Relaxed structures: amorphous Ge36Si19S45

A learned potential made each cell by melting and quenching, and set its density. DFT then relaxed only the atoms.

A cell of the glass (Ge29S36Si15), relaxed in r2SCAN-D3:
80
Lattice="13.0362 0 0 0 13.0362 0 0 0 13.0362" pbc="T T T"
Si 0.548 8.31 0.1
S 11.878 12.532 0.235
S 7.209 5.6 0.277
S 6.468 0.499 0.488
S 1.553 10.105 0.675
S 4.664 8.235 0.782
S 9.947 9.842 0.771
Si 8.944 6.388 1.151
Ge 6.212 11.432 1.303
S 11.784 2.458 1.5
S 0.914 6.685 1.464
Si 3.341 9.557 1.74
Ge 7.169 4.035 2.006
Si 12.245 0.435 2.126
S 4.1 11.518 2.143
Si 9.275 8.445 2.214
S 1.245 0.171 2.645
S 9.345 4.928 2.721
Si 1.062 7.619 3.433
S 7.529 9.118 3.357
Ge 12.454 9.406 3.605
S 10.944 12.661 3.598
S 6.201 5.741 3.655
S 10.661 7.887 3.701
S 2.933 8.689 3.672
Ge 7.187 11.44 3.778
Ge 1.306 0.575 4.862
S 4.436 2.955 4.942
Ge 8.366 5.574 4.927
Si 5.117 4.888 5.25
Ge 1.133 5.872 5.313
Ge 8.31 8.176 5.408
Ge 0.895 3.18 5.453
Ge 5.4 11.086 5.595
Ge 12.185 12.581 5.568
S 3.528 6.284 5.848
S 9.662 2.712 5.906
Ge 8.58 11.951 5.903
Ge 12.215 10.086 6.033
Ge 3.008 11.977 6.012
S 5.956 8.702 6.076
S 11.096 5.832 6.496
Ge 9.769 9.91 6.517
Ge 10.24 0.641 6.622
Ge 2.928 2.791 6.764
S 6.225 5.07 7.082
Si 10.934 3.846 7.222
Ge 2.726 9.875 7.41
Ge 6.644 12.167 7.438
S 12.782 2.843 7.463
Ge 3.911 0.698 7.579
Ge 0.187 6.296 7.62
Si 0.481 8.83 7.634
Si 4.309 5.698 7.82
Ge 6.27 1.551 8.002
Si 6.137 8.411 8.219
S 3.213 4.141 8.642
S 8.022 7.472 8.569
S 10.075 0.361 8.89
Ge 8.814 9.62 8.893
S 4.492 7.332 9.14
S 10.044 3.959 9.186
Ge 6.41 10.566 9.234
S 2.783 0.361 9.523
Ge 2.751 11.088 9.655
Si 10.572 2.093 10.043
Si 0.113 9.187 9.981
S 6.103 1.604 10.411
S 11.022 9.145 10.611
S 0.688 11.121 10.61
S 12.532 2.069 10.929
S 1.087 7.616 11.144
Ge 4.895 11.016 11.166
Ge 7.275 12.863 11.432
Ge 4.311 0.513 11.592
S 9.471 1.877 11.89
Ge 6.24 9.432 12.628
Si 11.451 1.488 12.672
Si 11.216 8.491 12.688
S 10.543 6.445 12.759

A cell of the glass (Ge29S36Si15), relaxed in r2SCAN-D3:
80
Lattice="13.0362 0 0 0 13.0362 0 0 0 13.0362" pbc="T T T"
S 2.896 1.821 0.614
Ge 10.713 4.537 0.601
Ge 8.563 3.263 0.817
Ge 5.028 0.692 0.984
S 11.447 0.731 1.013
S 6.926 10.982 0.961
Si 4.075 6.354 1.258
S 5.289 8.09 1.315
S 3.554 11.556 1.538
Ge 7.181 6.944 1.811
S 10.485 9.498 1.789
Ge 1.787 0.215 2.113
S 2.257 6.703 2.278
S 4.803 4.679 2.585
S 11.645 5.641 2.555
Si 8.947 8.313 2.648
S 7.508 2.477 2.681
Si 7.529 11.225 2.989
S 9.309 12.388 3.17
Si 2.884 5.136 3.637
Si 3.989 11.922 3.595
S 1.42 3.633 3.714
Si 10.105 6.625 3.763
Si 8.798 1.284 3.93
S 3.092 0.728 4.012
Ge 6.455 5.931 3.953
S 10.793 2.03 4.093
S 7.864 9.424 4.128
S 6.043 12.275 4.079
Ge 0.144 5.44 4.57
S 3.165 10.271 4.736
Ge 8.654 5.047 4.812
S 11.247 7.936 5.092
Ge 4.915 7.369 5.424
Si 10.253 3.427 5.603
S 3.303 5.68 5.616
S 7.738 1.23 5.824
S 11.936 4.458 6.332
Si 3.332 10.849 6.796
Ge 10.408 7.404 7.039
Ge 8.452 5.885 7.09
Si 8.99 2.302 7.211
S 1.803 12.265 7.208
S 5.321 11.364 7.411
Ge 6.074 6.469 7.517
S 3.116 9.058 8.023
S 4.357 1.469 8.06
S 11.331 8.901 8.355
Si 2.483 0.665 8.669
S 10.015 1.122 8.659
S 1.052 2.219 8.669
Ge 8.268 4.043 8.695
S 6.692 8.431 8.673
Si 4.985 9.758 8.739
Ge 5.973 4.668 9.365
S 0.288 6.43 9.477
Ge 4.613 2.649 9.974
Si 11.697 7.614 10.072
Ge 9.719 2.787 10.261
S 9.897 6.478 10.302
Ge 6.926 11.917 10.275
Ge 2.13 3.28 10.41
S 2.537 12.751 10.64
S 5.075 10.259 10.832
S 11.616 12.718 10.996
Ge 6.721 8.479 11.155
Ge 0.702 5.182 11.426
Ge 5.81 6.089 11.379
Ge 5.899 0.91 11.539
Ge 11.844 3.472 11.512
S 12.072 8.86 11.749
Si 1.799 1.381 11.82
Ge 8.283 1.7 11.975
Si 12.488 1.213 12.207
S 3.78 5.623 12.34
Ge 8.475 10.964 12.277
Ge 9.576 6.481 12.544
Ge 9.953 12.938 12.548
Ge 9.989 8.934 12.687
Ge 7.468 5.348 13.017

A cell of the glass (Ge28S35Si15), relaxed in r2SCAN-D3:
78
Lattice="12.9255 0 0 0 12.9255 0 0 0 12.9255" pbc="T T T"
Si 5.848 12.199 0.015
Si 9.049 10.449 0.056
Si 6.345 2.677 0.286
S 2.682 1.777 0.413
Si 3.716 9.746 0.526
S 10.069 4.763 1.035
S 8.178 1.952 1.295
S 5.282 8.581 1.365
Ge 1.266 5.301 1.718
S 2.51 11.073 1.718
Ge 12 1.633 1.867
Ge 1.679 7.799 1.925
Ge 11.881 11.26 1.945
S 9.583 10.964 1.994
Ge 1.425 2.184 2.149
S 5.957 12.161 2.135
Si 5.439 3.557 2.331
Si 8.56 3.873 2.303
S 6.9 5.146 2.502
Si 11.273 3.763 2.687
Ge 3.553 4.989 2.692
Ge 4.008 7.451 2.85
Ge 12.801 9.155 2.939
Ge 3.908 12.042 3.177
Ge 11.479 0.084 3.748
S 9.3 7.164 3.798
Ge 12.834 5.101 3.852
Ge 2.56 1.004 4.01
Ge 11.569 7.287 3.991
S 5.744 2.285 4.069
S 9.586 3.406 4.051
S 6.948 9.496 4.543
Ge 1.135 10.198 4.834
Ge 4.936 8.498 4.877
S 3.307 4.657 4.955
Ge 0.694 12.661 5.003
Si 3.894 2.624 5.143
Ge 3.59 10.467 5.091
Si 8.366 8.178 5.429
Si 11.595 8.146 6.212
S 9.834 9.306 6.538
S 0.342 9.304 6.818
S 7.347 6.911 6.874
Si 5.386 7.786 7.102
S 11.79 6.202 7.263
Si 4.04 11.181 7.348
S 5.155 0.093 7.386
Ge 1.379 0.307 7.364
Ge 3.532 1.707 7.435
Ge 1.641 6.323 7.444
Ge 12.078 2.957 7.719
S 4.325 6.185 8.081
S 1.271 4.092 8.328
S 5.208 9.596 8.323
S 2.251 11.444 8.491
S 12.708 0.977 8.813
Si 11.246 5.915 9.348
S 10.653 3.901 9.496
S 1.475 7.53 9.62
Ge 2.663 2.867 9.753
S 9.697 7.35 9.765
Ge 3.787 7.017 10.322
Si 0.088 6.37 10.827
S 3.342 4.745 11.175
S 10.625 10.481 11.454
Si 10.298 8.3 11.562
Ge 1.037 2.205 11.758
S 7.074 4.128 11.894
S 4.543 10.886 11.866
S 5.481 1.161 11.981
Ge 9.303 3.08 12.148
S 7.793 11.911 12.083
Ge 1.227 4.691 12.152
Ge 11.758 1.04 12.34
S 12.002 7.395 12.447
Ge 12.74 11.565 12.465
S 2.181 8.497 12.723
S 8.571 8.359 12.786

A cell of the glass (Ge29S36Si15), relaxed in r2SCAN-D3:
80
Lattice="13.0362 0 0 0 13.0362 0 0 0 13.0362" pbc="T T T"
S 11.493 7.898 0.26
Si 9.419 10.885 0.279
S 4.988 2.325 0.498
S 3.723 7.718 0.477
Ge 11.962 1.677 0.623
Si 10.715 4.75 1.008
S 8.862 5.923 1.033
Si 11.826 9.838 1.051
S 2.198 0.939 1.317
S 10.069 2.752 1.275
Ge 2.698 9.896 1.38
S 0.534 9.87 2.197
S 10.29 10.705 2.235
Si 4.132 1.413 2.251
Si 4.084 8.263 2.525
S 11.877 5.493 2.661
Ge 0.19 1.291 2.786
S 4.947 12.628 3.02
S 5.926 8.954 3.272
Ge 12.994 3.803 3.69
Ge 5.66 4.908 3.653
Ge 3.644 6.402 3.947
S 7.989 0.989 3.98
Ge 4.729 2.705 4.111
Si 5.928 0.721 4.652
Ge 1.77 5.083 4.822
Ge 5.04 9.879 5.347
S 11.376 8.706 5.488
Ge 3.14 3.292 5.771
Si 6.762 5.162 5.782
S 8.516 6.487 5.772
Si 8.7 1.497 5.924
Ge 11.653 3.533 5.86
Ge 8.819 11.069 5.949
S 10.833 1.417 5.983
Ge 3.931 7.635 6.038
S 0.158 11.403 6.462
Ge 1.68 6.77 6.656
S 6.975 9.689 6.753
Ge 7.522 3.274 6.928
Ge 10.325 5.34 6.937
Ge 12.216 7.09 6.87
Ge 5.642 12.876 6.989
Si 11.761 9.997 7.12
S 8.036 12.933 7.242
Ge 5.096 5.908 7.406
S 2.473 0.437 7.589
Ge 8.35 8.042 7.705
S 12.887 3.912 7.793
Ge 4.06 3.566 8.008
S 10.018 10.726 7.977
Si 1.308 11.795 8.238
Ge 5.937 2.052 8.309
S 2.622 10.06 8.447
Si 8.901 4.257 8.584
S 12.312 8.604 8.754
S 1.96 6.553 8.949
S 6.44 7.126 8.976
Ge 2.27 2.095 9.208
Ge 11.273 0.309 9.324
Si 1.425 8.553 9.394
Ge 12.847 2.356 9.521
S 9.435 2.727 9.939
Si 7.74 5.691 10.028
S 0.203 12.012 9.977
Ge 7.179 2.234 10.657
S 9.34 7.017 10.73
S 3.255 0.964 10.951
S 6.558 4.505 11.25
S 1.326 8.76 11.471
Ge 12.932 3.207 11.917
Ge 10.84 0.164 11.967
Ge 3.465 9.585 11.965
S 11.647 5.006 12.123
S 11.318 10.83 12.162
S 2.008 3.976 12.501
Si 3.05 2.167 12.668
S 8.675 12.745 12.733
Si 9.411 7.548 12.812
S 8.094 9.257 12.965

A cell of the glass (Ge28S35Si15), relaxed in r2SCAN-D3:
78
Lattice="12.9255 0 0 0 12.9255 0 0 0 12.9255" pbc="T T T"
Si 2.572 0.25 0.017
Ge 7.848 7.575 0.062
S 4.178 11.729 0.064
S 11.532 7.851 0.212
Ge 8.691 9.957 0.306
S 0.298 2.528 0.58
Ge 7.232 12.08 0.834
Ge 4.17 5.5 1.046
Ge 4.653 3.149 1.24
Ge 7.078 3.792 1.313
S 1.876 5.789 1.378
Ge 5.114 8.927 1.849
S 8.925 0.421 1.872
Ge 1.3 0.644 2.061
Ge 8.015 6.028 2.108
Ge 0.859 3.861 2.519
Ge 5.651 6.665 2.646
S 10.098 10.18 2.604
Si 7.959 2.103 2.742
S 1.362 9.06 2.686
Ge 2.936 2.417 2.812
S 6.541 10.586 2.816
Si 3.311 9.641 3.314
S 3.388 11.768 3.656
S 11.823 7.066 3.828
Si 8.38 10.379 3.943
S 6.343 1.795 4.114
S 9.358 2.926 4.202
Si 10.648 8.779 4.226
Si 0.44 8.444 4.516
S 8.69 8.526 5.018
Si 3.225 2.544 5.135
Ge 5.263 6.488 5.075
S 8.161 11.964 5.292
Si 3.728 8.527 5.369
S 12.032 9.871 5.416
Si 7.572 2.878 5.541
Ge 9.83 0.667 5.695
Si 3.33 11.872 5.806
S 4.104 4.515 5.919
S 1.81 7.698 5.962
S 1.359 2.618 6.075
S 4.278 0.917 6.316
S 4.488 10.173 6.575
Ge 6.359 4.812 6.711
S 1.473 12.03 6.718
S 8.32 1.752 7.164
Ge 2.148 1.13 7.76
Ge 10.636 4.795 7.967
S 12.731 5.901 8.133
S 9.714 6.852 9.114
Ge 5.348 4.46 9.428
S 5.024 12.823 9.453
Ge 0.274 2.307 9.57
Si 11.835 6.99 9.661
S 12.53 8.985 9.814
S 10.869 3.314 9.882
S 2.4 10.822 10.131
S 7.526 4.493 10.257
S 12.552 0.186 10.357
Ge 5.433 1.908 10.421
S 5.857 9.898 10.731
Si 4.317 11.368 10.888
S 2.433 6.943 11.038
Ge 8.859 6.16 11.18
S 7.444 1.209 11.348
Si 1.163 12.087 11.392
S 9.959 10.52 11.469
Ge 1.514 3.195 11.642
Ge 4.533 6.185 11.58
Si 11.796 9.492 11.769
Ge 10.392 4.296 11.881
Ge 12.095 6.085 11.868
Ge 3.689 2.188 12.143
Ge 8.073 3.174 12.134
Si 1.419 5.51 12.188
Ge 5.585 8.326 12.35
S 0.228 10.74 12.813

A cell of the glass (Ge28S36Si15), relaxed in r2SCAN-D3:
79
Lattice="12.9832 0 0 0 12.9832 0 0 0 12.9832" pbc="T T T"
S 4.28 5.339 0.115
S 9.444 3.933 0.207
Si 1.161 8 0.395
S 0.76 10.125 0.567
Ge 9.977 7.412 1.54
Ge 8.171 5.57 1.633
S 7.353 9.911 1.697
S 1.469 0.782 1.829
Si 0.21 2.452 1.836
Ge 5.652 4.702 1.945
S 11.168 2.102 2.102
Ge 2.997 8.177 2.364
Ge 9.344 9.573 2.748
Ge 12.659 10.029 2.697
S 3.836 10.432 2.676
S 11.457 6.575 3.081
S 0.656 4.049 3.443
Ge 4.807 6.661 3.361
Ge 0.116 12.542 3.362
Ge 6.128 10.704 3.499
S 8.562 4.5 3.611
Ge 11.132 1.075 4.193
S 1.546 8.764 4.183
S 6.335 1.355 4.398
Si 10.344 5.321 4.42
Ge 6.139 8.405 4.574
Si 2.751 10.527 4.596
S 3.112 2.067 4.775
S 8.509 8.432 4.803
Ge 11.895 3.475 5.04
Si 2.131 3.895 5.146
S 1.501 12.124 5.111
Si 3.764 5.608 5.277
Si 4.997 2.456 5.644
S 5.503 4.501 5.91
Si 9.674 6.919 6.053
Si 6.959 0.755 6.333
S 3.986 10.773 6.31
S 10.727 11.435 6.463
S 8.896 1.565 6.692
Ge 4.987 8.779 6.722
S 7.314 11.696 6.751
Ge 0.496 4.177 6.893
Ge 3.138 7.135 7.06
Ge 11.53 7.849 7.332
Si 9.189 12.549 7.361
S 5.375 1.524 7.522
S 8.186 6.389 7.465
Ge 0.71 6.611 7.508
S 12.207 1.014 8.083
Ge 10.583 9.913 8.197
Ge 12.98 2.939 9.046
Si 6.012 8.574 8.975
Ge 8.508 7.983 9.145
Ge 4.075 6.954 9.401
S 9.258 12.561 9.492
S 9.136 3.324 9.715
S 4.528 4.765 9.659
S 12.1 10.794 9.711
Si 11.395 12.821 9.697
S 0.659 6.57 9.783
Ge 11.295 6.881 9.757
Ge 11.119 4.384 9.911
S 5.917 10.552 9.879
S 2.52 9.951 10.395
Ge 0.876 1.748 11.241
Si 8.19 4.04 11.425
S 7.331 6.009 11.364
Si 4.43 10.375 11.377
S 11.721 0.845 11.531
Si 5.528 4.79 11.515
Ge 2.843 7.855 11.468
S 6.454 2.884 11.828
Ge 1.821 11.835 11.869
Ge 11.473 4.777 12.319
S 4.077 12.191 12.351
Ge 11.678 7.271 12.549
S 4.715 8.67 12.611
S 0.474 3.561 12.927
